Relaxed structures from a DFT study of these cases:
- an O vacancy with added NH near the interface of amorphous HfO2 on amorphous In3GaZn2O8
- an O vacancy near the interface of amorphous HfO2 on amorphous In3GaZn2O8

They can include metastable forms and reference structures, such as a clean host or a free molecule. Learned potentials proposed many of the starting structures, and made any amorphous part.

A periodic cell (Ga10HHf40In30NO159Zn20, charge +3, net moment 1 μB), relaxed in r2SCAN:
261
Lattice="11 0 0 0 11 0 0 0 26.6804" pbc="T T T"
O 7.895 0.908 0.028
O 4.359 5.713 0.323
In 1.717 9.239 0.276
O 5.063 10.999 0.53
Ga 0.842 4.071 0.749
O 3.468 8.239 0.72
O 10.503 5.382 0.911
In 9.633 1.82 0.955
Zn 5.009 1.881 1.06
O 0.378 7.779 1.141
O 6.997 5.313 1.428
Zn 6.91 7.396 1.456
O 7.43 9.592 1.486
O 8.844 7.328 1.61
In 9.659 9.363 1.795
O 0.572 2.606 1.927
O 0.72 10.192 1.937
In 1.864 0.942 2.032
O 1.934 5.038 1.996
In 4.811 9.49 1.96
Zn 7.188 0.424 2.109
In 3.654 6.481 2.096
In 8.879 5.237 2.338
O 3.554 2.156 2.413
Zn 5.914 4.111 2.433
Ga 0.73 6.446 2.418
O 9.202 0.369 2.463
O 6.401 2.257 2.484
O 9.123 3.172 2.764
O 5.376 7.602 2.764
O 3.13 10.404 2.984
Zn 3.013 3.787 3.308
O 2.123 7.321 3.299
O 4.594 5.003 3.469
O 5.814 10.712 3.475
O 10.502 5.888 3.67
Zn 4.28 0.872 3.806
In 1.558 9.222 3.764
Zn 7.72 2.371 3.932
O 10.274 9.07 3.903
In 10.979 3.382 3.976
O 7.883 5.607 4.237
O 0.687 1.263 4.252
In 9.949 0.107 4.516
In 5.75 6.555 4.655
In 9.232 7.362 4.668
O 1.847 3.889 4.822
O 8.007 0.665 4.932
O 7.261 8.054 4.922
In 6.631 9.929 5.275
O 3.515 1.382 5.45
O 7.049 3.063 5.656
O 9.79 3.631 5.653
O 3.856 6.884 5.745
Ga 8.105 4.611 5.821
O 1.86 9.206 5.827
In 1.541 1.254 6.218
In 2.61 5.236 6.215
O 6.28 5.417 6.336
O 4.74 9.715 6.317
O 10.673 0.077 6.535
O 9.9 7.953 6.542
Ga 3.387 8.444 6.597
Zn 5.499 3.558 6.825
Ga 4.257 0.431 6.85
In 7.647 1.409 6.928
Zn 0.295 9.21 6.982
O 7.433 10.352 7.176
O 5.573 1.582 7.406
O 8.787 5.328 7.424
O 3.837 4.18 7.487
O 1.015 5.503 7.476
In 10.535 3.98 7.69
O 2.729 0.349 7.842
O 0.829 2.285 7.946
Ga 9.137 7.071 7.913
O 9.052 2.317 8.089
Zn 6.425 6.015 8.12
O 2.946 8.091 8.402
In 10.326 0.607 8.6
O 7.525 7.562 8.716
O 6.352 4.051 8.807
O 0.52 9.767 8.887
Zn 1.422 6.691 8.965
In 7.011 9.683 9.053
O 10.404 7.005 9.257
Zn 5.402 1.308 9.409
Zn 2.073 2.062 9.405
In 2.648 9.938 9.463
In 4.347 4.431 9.551
O 4.947 10.384 9.597
O 5.295 6.414 9.706
O 9.062 10.015 9.691
O 7.267 1.185 9.766
In 8.004 3.295 9.771
O 9.974 4.202 9.848
O 3.969 2.429 9.897
O 2.672 5.612 10.185
Ga 10.527 8.779 10.255
O 10.296 1.286 10.571
O 2.242 0.514 10.73
In 3.713 7.347 10.692
O 1.32 7.897 10.74
Ga 9.802 5.909 10.757
In 6.96 7.085 10.92
O 6.66 9.125 11.136
O 1.595 2.988 11.204
O 8.002 5.311 11.209
In 8.494 0.415 11.27
O 9.159 7.668 11.294
O 3.501 9.177 11.57
Ga 5.138 10.117 11.588
Zn 0.686 0.397 11.816
In 10.556 3.088 11.754
In 3.533 1.914 11.939
O 8.377 2.623 11.877
O 10.803 9.67 12.041
O 4.048 4.048 12.092
In 2.047 4.821 12.073
O 10.867 5.266 12.171
O 5.435 0.891 12.26
O 5.213 6.81 12.418
H 7.772 3.019 12.53
In 1.355 8.345 12.793
In 9.117 8.703 13.101
O 8.104 10.588 13.121
O 10.79 1.489 13.175
Ga 4.997 5.125 13.201
Zn 8.065 5.272 13.186
O 2.204 6.453 13.453
O 2.647 0.957 13.581
O 5.259 9.799 13.64
N 6.553 4.228 13.769
O 1.223 3.862 13.941
O 7.712 7.285 13.887
Zn 5.848 7.947 13.933
O 10.669 7.561 13.953
Hf 6.347 0.43 14.22
Zn 3.426 10.319 14.332
O 9.406 4.566 14.386
Hf 0.165 5.651 14.4
Zn 9.778 0.654 14.706
Hf 1.212 1.983 14.678
O 2.275 8.755 14.675
O 4.336 5.33 14.962
O 5.263 2.002 15.101
O 0.475 10.889 15.346
O 8.036 0.62 15.398
Hf 3.132 6.976 15.386
O 10.474 2.342 15.715
Zn 8.349 6.784 15.666
O 4.913 7.98 15.653
Hf 5.804 3.957 15.816
O 1.547 5.839 15.978
O 5.803 10.775 16.12
O 2.476 2.382 16.215
Hf 9.38 3.842 16.35
O 10.03 5.974 16.305
O 3.116 10.734 16.275
O 6.891 5.565 16.388
O 7.524 2.956 16.491
Hf 1.372 9.743 16.669
Hf 4.308 1.249 16.818
O 7.634 8.077 16.963
Hf 5.766 9.017 17.171
O 2.515 7.858 17.311
Hf 7.793 1.009 17.351
O 4.597 3.476 17.351
O 10.799 8.326 17.383
O 0.143 4.105 17.607
Hf 0.666 6.466 17.729
O 9.47 10.749 17.657
Hf 2.046 3.347 17.899
O 8.673 4.723 18.172
O 5.923 1.313 18.265
O 9.229 2.136 18.308
Hf 6.942 6.167 18.334
Hf 9.036 8.868 18.32
O 5.302 7.422 18.423
O 4.472 9.925 18.528
O 7.205 10.076 18.508
O 1.289 10.693 18.463
O 3.362 1.889 18.661
O 2.185 5.187 18.764
O 0.907 2.16 19.131
Hf 10.496 0.577 19.246
O 6.089 4.769 19.29
Hf 5.231 2.985 19.444
O 8.341 7.198 19.429
Hf 3.564 8.175 19.379
Hf 10.141 3.66 19.482
O 10.654 5.847 19.503
O 1.453 7.705 19.722
O 10.002 9.512 19.988
Hf 2.51 0.669 20.078
Hf 5.91 10.71 20.053
O 6.817 2.393 20.498
O 4.515 1.046 20.715
O 9.855 1.939 20.744
O 8.713 4.47 20.691
Hf 1.531 5.778 20.676
O 3.623 6.603 20.664
O 2.709 9.689 20.72
O 5.09 9.054 20.912
O 0.653 0.174 21.009
O 4.296 3.705 21.119
O 0.508 3.99 21.07
Hf 9.274 6.327 21.128
Hf 0.688 9.072 21.202
O 7.344 10.661 21.396
O 2.311 1.92 21.711
O 0.082 6.967 21.872
Hf 7.504 3.45 21.98
Hf 0.344 2.115 22.12
O 8.024 7.605 22.07
Hf 4.404 5.493 22.223
O 6.421 5.179 22.359
O 2.269 5.636 22.552
Hf 3.908 9.122 22.593
Hf 4.152 2.143 22.652
Hf 8.207 9.517 22.668
O 1.958 8.551 22.814
O 10.22 9.4 22.798
O 4.187 0.025 23.111
O 8.863 5.338 23.062
O 6.194 2.346 23.258
O 8.879 2.595 23.303
O 4.816 7.356 23.272
O 4.038 4.043 23.614
O 0.615 0.652 23.744
O 0.439 3.231 23.834
Hf 7.264 6.558 23.784
Hf 1.355 6.862 23.843
O 7.276 8.617 24.263
O 8.603 10.899 24.287
O 3.222 1.831 24.565
Hf 9.723 4.181 24.552
Hf 7.5 1.699 24.697
Hf 10.508 10.232 24.704
O 6.13 0.161 24.927
O 10.934 5.888 24.903
O 3.757 9.179 24.852
O 5.766 5.771 24.985
O 2.811 6.293 25.061
O 0.587 8.483 25.248
Hf 4.122 0.102 25.262
Hf 1.184 1.875 25.295
O 8.068 3.467 25.549
O 8.409 6.225 25.483
Hf 3.869 4.285 25.589
Hf 4.495 7.359 25.584
Hf 7.289 9.848 26.041
O 10.836 0.545 26.22
O 10.613 3.106 26.21
O 9.291 9.118 26.223
O 5.319 3.119 26.322
O 2.183 3.491 26.3
Zn 6.777 4.687 26.301
Hf 10.033 7.083 26.346
O 2.385 0.292 26.517
O 6.053 8.271 26.573

A periodic cell (Ga10HHf40In30NO159Zn20, charge +4), relaxed in r2SCAN:
261
Lattice="11 0 0 0 11 0 0 0 26.6804" pbc="T T T"
O 7.89 0.93 0.044
O 4.344 5.747 0.337
In 1.712 9.256 0.265
O 5.07 0.024 0.538
Ga 0.837 4.097 0.748
O 3.457 8.26 0.731
O 10.492 5.401 0.909
In 9.637 1.838 0.964
Zn 5.002 1.901 1.069
O 0.369 7.804 1.15
O 7.002 5.347 1.431
Zn 6.917 7.431 1.463
O 7.417 9.602 1.497
O 8.843 7.347 1.624
In 9.65 9.385 1.79
O 0.574 2.628 1.925
O 0.709 10.224 1.92
In 1.871 0.966 2.001
O 1.931 5.066 1.988
In 4.814 9.505 1.955
Zn 7.174 0.447 2.085
In 3.65 6.51 2.116
In 8.881 5.247 2.347
O 3.557 2.172 2.422
Zn 5.91 4.129 2.401
Ga 0.725 6.466 2.421
O 9.186 0.387 2.464
O 6.404 2.276 2.498
O 9.121 3.184 2.776
O 5.382 7.622 2.765
O 3.131 10.427 2.959
Zn 3.02 3.813 3.287
O 2.11 7.343 3.312
O 4.609 5.015 3.465
O 5.812 10.737 3.469
O 10.494 5.91 3.669
In 1.538 9.255 3.719
Zn 4.266 0.876 3.814
Zn 7.71 2.389 3.95
O 10.263 9.09 3.894
In 0.001 3.378 3.969
O 0.686 1.265 4.242
O 7.884 5.613 4.257
In 9.933 0.126 4.498
In 5.775 6.565 4.647
In 9.237 7.382 4.663
O 1.857 3.944 4.79
O 7.274 8.075 4.917
O 8 0.694 4.958
In 6.64 9.95 5.267
O 3.512 1.365 5.471
O 9.822 3.647 5.646
O 7.08 3.086 5.697
O 3.863 6.918 5.668
Ga 8.146 4.626 5.839
O 1.872 9.333 5.771
In 1.551 1.134 6.195
In 2.635 5.277 6.171
O 4.753 9.733 6.293
O 6.288 5.45 6.367
O 10.664 0.026 6.501
O 9.938 7.901 6.546
Ga 3.378 8.479 6.511
Zn 5.535 3.594 6.824
Ga 4.271 0.427 6.874
In 7.658 1.405 6.978
Zn 0.331 9.162 6.963
O 7.42 10.347 7.188
O 5.572 1.618 7.387
O 3.868 4.225 7.455
O 8.824 5.288 7.451
O 1.081 5.505 7.495
In 10.614 3.96 7.662
O 2.762 0.316 7.906
O 0.879 2.239 7.9
Ga 9.182 7.025 7.928
O 9.115 2.319 8.075
Zn 6.401 6.045 8.171
O 2.878 8.084 8.254
In 10.353 0.57 8.533
O 7.566 7.517 8.733
O 6.348 4.074 8.781
O 0.525 9.748 8.857
Zn 1.507 6.712 8.982
In 7.035 9.609 9.056
Zn 2.178 1.915 9.303
O 10.451 6.998 9.279
Zn 5.45 1.324 9.39
In 4.338 4.469 9.523
In 2.671 9.787 9.498
O 5.015 10.401 9.576
O 7.308 1.24 9.667
In 8.052 3.372 9.722
O 9.059 10.009 9.692
O 10.085 4.224 9.785
O 5.294 6.421 9.822
O 4.016 2.448 9.857
O 2.682 5.615 10.242
Ga 10.517 8.773 10.216
O 10.453 1.17 10.499
O 1.393 7.986 10.679
O 2.34 0.442 10.751
Ga 9.821 5.871 10.779
In 7.025 7.02 11.01
In 3.772 7.199 11.1
O 6.679 9.07 11.142
In 8.532 0.527 11.194
O 1.707 2.947 11.173
O 8.024 5.204 11.168
O 9.169 7.62 11.306
Ga 5.197 10.122 11.534
In 10.659 3.001 11.567
O 3.587 9.173 11.572
O 8.563 2.648 11.737
Zn 0.746 0.322 11.774
In 3.589 1.9 11.871
O 10.816 9.633 12.034
In 2.063 4.769 12.128
O 5.495 0.886 12.221
O 4.096 4.034 12.163
O 10.892 5.195 12.173
O 5.408 6.781 12.542
In 1.335 8.279 12.769
Zn 7.991 4.061 12.882
O 8.096 10.681 13.014
O 10.914 1.448 13.137
In 9.139 8.754 13.072
O 2.638 6.577 13.157
Ga 4.989 5.152 13.304
O 2.851 1.138 13.694
O 5.263 9.857 13.687
N 6.385 3.987 13.789
O 10.701 7.441 13.847
O 1.237 3.904 13.966
Zn 5.875 8.034 14.004
O 7.728 7.697 14.071
Hf 6.437 0.387 14.169
Zn 3.404 10.327 14.339
O 9.152 4.464 14.374
Hf 10.936 5.525 14.367
H 4.161 1.867 14.484
O 2.231 8.774 14.621
Zn 9.811 0.69 14.65
Hf 1.212 2.008 14.703
O 5.007 1.905 15.019
O 4.297 5.325 15.046
O 8.118 0.414 15.38
Hf 3.103 7.022 15.36
O 0.518 10.966 15.379
O 10.416 2.435 15.625
Zn 8.305 6.773 15.592
O 4.875 8.015 15.67
O 1.444 5.925 15.797
Hf 5.758 3.967 15.873
O 9.943 5.897 16.218
O 5.9 10.866 16.199
O 2.442 2.313 16.281
O 3.119 10.66 16.286
O 7.376 2.765 16.358
Hf 9.186 3.817 16.449
O 6.929 5.475 16.361
Hf 1.336 9.731 16.715
Hf 4.287 1.106 17.004
O 7.617 7.959 17.055
Hf 5.791 8.975 17.201
Hf 7.757 0.887 17.315
O 2.457 7.847 17.257
O 4.609 3.33 17.358
O 10.763 8.277 17.359
O 0.111 4.11 17.575
Hf 0.623 6.405 17.639
O 9.472 10.704 17.672
Hf 1.988 3.313 17.933
O 9.22 2.126 18.186
O 8.586 4.679 18.206
O 5.945 1.278 18.386
Hf 7.052 6.086 18.354
O 5.295 7.451 18.434
Hf 9.03 8.826 18.355
O 4.467 9.997 18.489
O 7.212 10.036 18.525
O 1.275 10.685 18.484
O 3.335 1.873 18.731
O 2.158 5.196 18.698
O 0.865 2.153 19.142
Hf 10.465 0.584 19.247
O 5.934 4.833 19.265
Hf 10.035 3.701 19.441
Hf 3.59 8.192 19.412
Hf 5.225 3.009 19.486
O 10.657 5.889 19.486
O 8.323 7.21 19.505
O 1.484 7.745 19.748
O 10.001 9.502 20.004
Hf 5.901 10.73 20.066
Hf 2.479 0.689 20.159
O 6.815 2.493 20.541
Hf 1.515 5.8 20.636
O 3.616 6.593 20.641
O 9.79 1.968 20.694
O 8.683 4.524 20.715
O 4.512 1.057 20.769
O 2.698 9.728 20.758
O 5.05 9.06 20.891
O 0.605 0.205 21.026
O 0.457 4.014 21.039
O 4.257 3.714 21.143
Hf 9.284 6.359 21.151
Hf 0.683 9.085 21.214
O 7.334 10.683 21.401
O 2.274 1.948 21.758
O 0.091 6.995 21.878
Hf 7.506 3.513 22.038
Hf 0.28 2.164 22.105
O 8.032 7.626 22.107
Hf 4.379 5.513 22.223
O 6.396 5.218 22.379
O 2.249 5.651 22.529
Hf 3.892 9.148 22.617
Hf 4.142 2.171 22.676
Hf 8.2 9.542 22.681
O 1.953 8.575 22.839
O 10.21 9.415 22.813
O 4.18 0.046 23.136
O 8.834 5.341 23.084
O 6.195 2.38 23.286
O 8.907 2.604 23.307
O 4.796 7.38 23.275
O 4.031 4.071 23.63
O 0.589 0.686 23.742
O 0.439 3.266 23.828
Hf 7.245 6.589 23.799
Hf 1.349 6.87 23.832
O 7.25 8.651 24.271
O 8.598 10.918 24.299
O 3.223 1.857 24.586
Hf 9.729 4.201 24.564
Hf 7.506 1.715 24.705
Hf 10.506 10.255 24.707
O 6.127 0.191 24.939
O 10.923 5.912 24.903
O 3.742 9.202 24.871
O 5.752 5.8 25.001
O 2.804 6.303 25.057
Hf 4.119 0.126 25.275
Hf 1.177 1.901 25.283
O 0.575 8.499 25.254
O 8.06 3.491 25.544
O 8.395 6.265 25.496
Hf 3.861 4.315 25.603
Hf 4.478 7.381 25.598
Hf 7.279 9.865 26.045
O 10.837 0.571 26.226
O 10.608 3.125 26.212
O 9.281 9.142 26.233
O 2.175 3.513 26.302
Zn 6.782 4.721 26.3
Hf 10.03 7.107 26.347
O 5.316 3.169 26.366
O 2.382 0.313 26.523
O 6.04 8.295 26.581

A periodic cell (Ga10HHf40In30NO159Zn20), relaxed in r2SCAN:
261
Lattice="11 0 0 0 11 0 0 0 26.6804" pbc="T T T"
O 4.35 5.736 0.336
In 1.726 9.249 0.269
O 5.064 0.011 0.52
O 3.474 8.258 0.734
Ga 0.842 4.084 0.751
In 9.627 1.838 0.948
O 10.51 5.395 0.921
Zn 5.05 1.879 1.073
O 0.4 7.787 1.141
O 6.999 5.299 1.431
Zn 6.9 7.385 1.423
O 7.408 9.65 1.482
O 8.848 7.338 1.596
In 9.605 9.389 1.788
O 0.576 2.619 1.923
O 0.692 10.219 1.903
In 1.872 0.96 1.981
O 1.94 5.056 1.99
In 4.865 9.505 1.96
In 3.65 6.508 2.111
Zn 7.205 0.424 2.25
In 8.877 5.264 2.339
O 3.56 2.169 2.414
Zn 5.899 4.124 2.444
Ga 0.723 6.451 2.417
O 9.222 0.409 2.47
O 6.409 2.278 2.495
O 9.137 3.203 2.767
O 5.381 7.608 2.767
O 3.124 10.413 2.924
Zn 3.01 3.802 3.302
O 2.106 7.338 3.308
O 4.586 5.022 3.475
O 5.782 10.713 3.545
O 10.502 5.901 3.681
In 1.528 9.253 3.691
Zn 4.241 0.865 3.811
Zn 7.729 2.446 3.94
O 10.249 9.085 3.882
In 10.97 3.395 4.001
O 7.883 5.636 4.24
O 0.674 1.282 4.25
In 9.937 0.127 4.491
In 5.749 6.589 4.668
In 9.223 7.379 4.667
O 1.837 3.942 4.799
O 7.994 0.694 4.922
O 7.268 8.102 4.906
In 6.63 9.955 5.335
O 3.464 1.353 5.457
O 7.008 3.124 5.639
O 9.746 3.597 5.671
O 3.813 6.92 5.68
O 1.831 9.34 5.748
Ga 8.062 4.664 5.851
In 1.51 1.167 6.212
In 2.581 5.272 6.223
O 4.726 9.716 6.324
O 6.297 5.528 6.373
O 10.624 0.057 6.503
O 9.887 7.951 6.546
Ga 3.326 8.483 6.512
Ga 4.227 0.422 6.855
In 7.634 1.477 6.879
Zn 5.476 3.634 6.882
Zn 0.3 9.19 6.966
O 7.417 10.415 7.243
O 5.558 1.586 7.352
O 8.809 5.326 7.431
O 3.792 4.249 7.516
O 0.973 5.542 7.457
In 10.537 3.984 7.69
O 2.724 0.321 7.895
O 0.807 2.261 7.9
Ga 9.148 7.056 7.933
O 8.96 2.285 8.191
Zn 6.344 6.077 8.191
O 2.791 8.124 8.241
In 10.29 0.597 8.55
O 7.54 7.557 8.743
O 6.307 4.112 8.805
O 0.445 9.781 8.848
Zn 1.448 6.743 8.953
In 7.012 9.623 9.106
Zn 5.357 1.29 9.276
Zn 2.121 1.944 9.312
O 10.412 7.051 9.282
In 2.591 9.79 9.534
In 4.283 4.49 9.581
O 5.004 10.378 9.611
O 8.996 10.115 9.737
O 10.034 4.268 9.789
O 5.259 6.466 9.838
O 3.973 2.448 9.856
In 7.963 3.409 9.851
O 7.05 1.419 10.163
O 2.614 5.711 10.216
Ga 10.483 8.825 10.262
O 10.501 1.236 10.494
O 2.323 0.476 10.727
O 1.318 8.107 10.717
Ga 9.795 5.931 10.781
O 1.665 3.03 11.142
In 6.986 7.041 11.052
O 8.015 5.268 11.176
In 3.752 7.193 11.167
O 6.662 9.08 11.201
In 8.647 0.613 11.299
O 9.153 7.693 11.321
H 6.103 1.36 11.474
In 10.652 3.078 11.598
O 3.549 9.174 11.595
Ga 5.161 10.093 11.575
Zn 0.787 0.394 11.845
O 8.623 2.732 11.82
In 3.486 2.018 11.899
O 4.034 4.163 12.008
In 2.022 4.857 12.112
O 10.749 9.743 12.066
O 5.459 0.974 12.161
O 10.885 5.301 12.171
O 5.379 6.769 12.57
In 1.306 8.399 12.807
Zn 8.003 4.168 12.984
In 9.089 8.831 13.101
O 8.058 10.76 13.062
O 10.851 1.498 13.151
O 2.55 6.651 13.184
Ga 5.1 5.021 13.255
O 2.645 1.053 13.551
O 5.232 9.98 13.635
N 6.369 3.83 13.785
O 1.226 3.95 13.943
O 10.677 7.557 13.888
Zn 5.844 8.111 13.97
O 7.694 7.734 14.072
Hf 6.414 0.507 14.336
O 9.24 4.635 14.424
Hf 10.984 5.638 14.387
Zn 3.385 10.417 14.351
Zn 9.803 0.725 14.687
Hf 1.183 2.059 14.7
O 2.248 8.809 14.668
O 4.316 5.34 14.985
O 5.122 1.878 15.169
Hf 3.161 7.004 15.328
O 8.126 0.418 15.45
O 0.509 10.965 15.388
Zn 8.285 6.72 15.547
O 10.419 2.444 15.65
Hf 5.822 3.895 15.733
O 4.898 8.044 15.658
O 1.498 5.951 15.829
O 5.906 10.765 16.211
O 2.431 2.349 16.258
O 10.01 5.987 16.277
O 3.134 10.706 16.304
O 7.484 2.786 16.42
Hf 9.247 3.887 16.427
O 6.99 5.437 16.376
Hf 1.374 9.747 16.682
Hf 4.336 1.188 16.913
O 7.658 7.946 17.054
Hf 5.835 8.936 17.218
O 2.528 7.846 17.299
Hf 7.813 0.933 17.373
O 4.601 3.391 17.374
O 10.824 8.307 17.389
O 0.162 4.12 17.588
Hf 0.661 6.427 17.662
O 9.507 10.69 17.689
Hf 2.06 3.324 17.93
O 8.646 4.651 18.23
O 9.264 2.082 18.279
Hf 7.096 6.017 18.338
Hf 9.06 8.812 18.346
O 5.957 1.274 18.355
O 5.311 7.388 18.423
O 4.509 9.915 18.538
O 1.312 10.677 18.493
O 7.247 10.026 18.551
O 3.36 1.871 18.723
O 2.198 5.205 18.728
O 0.904 2.152 19.142
Hf 10.509 0.571 19.251
O 5.99 4.825 19.343
Hf 3.6 8.152 19.348
Hf 5.241 3.013 19.441
Hf 10.081 3.685 19.435
O 10.692 5.879 19.513
O 8.355 7.189 19.494
O 1.489 7.727 19.747
O 10.022 9.479 20.02
Hf 2.515 0.665 20.123
Hf 5.924 10.711 20.061
O 6.835 2.452 20.515
Hf 1.538 5.788 20.645
O 9.84 1.949 20.728
O 8.742 4.502 20.746
O 3.634 6.602 20.663
O 2.737 9.695 20.745
O 4.533 1.039 20.758
O 5.116 9.053 20.933
O 0.65 0.182 21.03
O 4.281 3.698 21.137
O 0.507 4.001 21.052
Hf 9.305 6.352 21.14
Hf 0.713 9.071 21.204
O 7.361 10.687 21.408
O 2.309 1.928 21.739
O 0.11 6.984 21.896
Hf 7.507 3.485 21.998
Hf 0.328 2.154 22.094
O 8.039 7.618 22.099
Hf 4.408 5.497 22.207
O 6.422 5.204 22.384
O 2.275 5.644 22.543
Hf 3.921 9.13 22.591
Hf 4.163 2.154 22.656
Hf 8.22 9.53 22.673
O 1.973 8.563 22.837
O 10.233 9.401 22.815
O 4.192 0.03 23.127
O 8.864 5.372 23.098
O 6.201 2.365 23.266
O 8.91 2.611 23.293
O 4.814 7.364 23.287
O 4.047 4.06 23.624
O 0.613 0.675 23.74
O 0.449 3.258 23.828
Hf 7.265 6.589 23.805
Hf 1.359 6.866 23.829
O 7.279 8.651 24.273
O 8.621 10.92 24.27
Hf 9.733 4.206 24.548
O 3.226 1.846 24.571
Hf 7.531 1.708 24.687
Hf 10.516 10.252 24.701
O 6.136 0.189 24.929
O 10.938 5.91 24.916
O 3.75 9.195 24.87
O 5.766 5.788 25.006
O 2.807 6.298 25.064
Hf 4.129 0.118 25.263
Hf 1.184 1.898 25.278
O 0.587 8.502 25.254
O 8.063 3.504 25.513
O 8.406 6.272 25.506
Hf 3.869 4.311 25.594
Hf 4.491 7.375 25.592
Hf 7.283 9.889 26.077
O 10.846 0.574 26.214
O 10.612 3.129 26.207
O 9.292 9.15 26.23
O 5.307 3.147 26.349
O 2.182 3.508 26.299
Zn 6.771 4.686 26.305
Hf 10.036 7.111 26.359
O 2.386 0.31 26.513
O 6.041 8.289 26.565
O 7.926 0.959 26.656
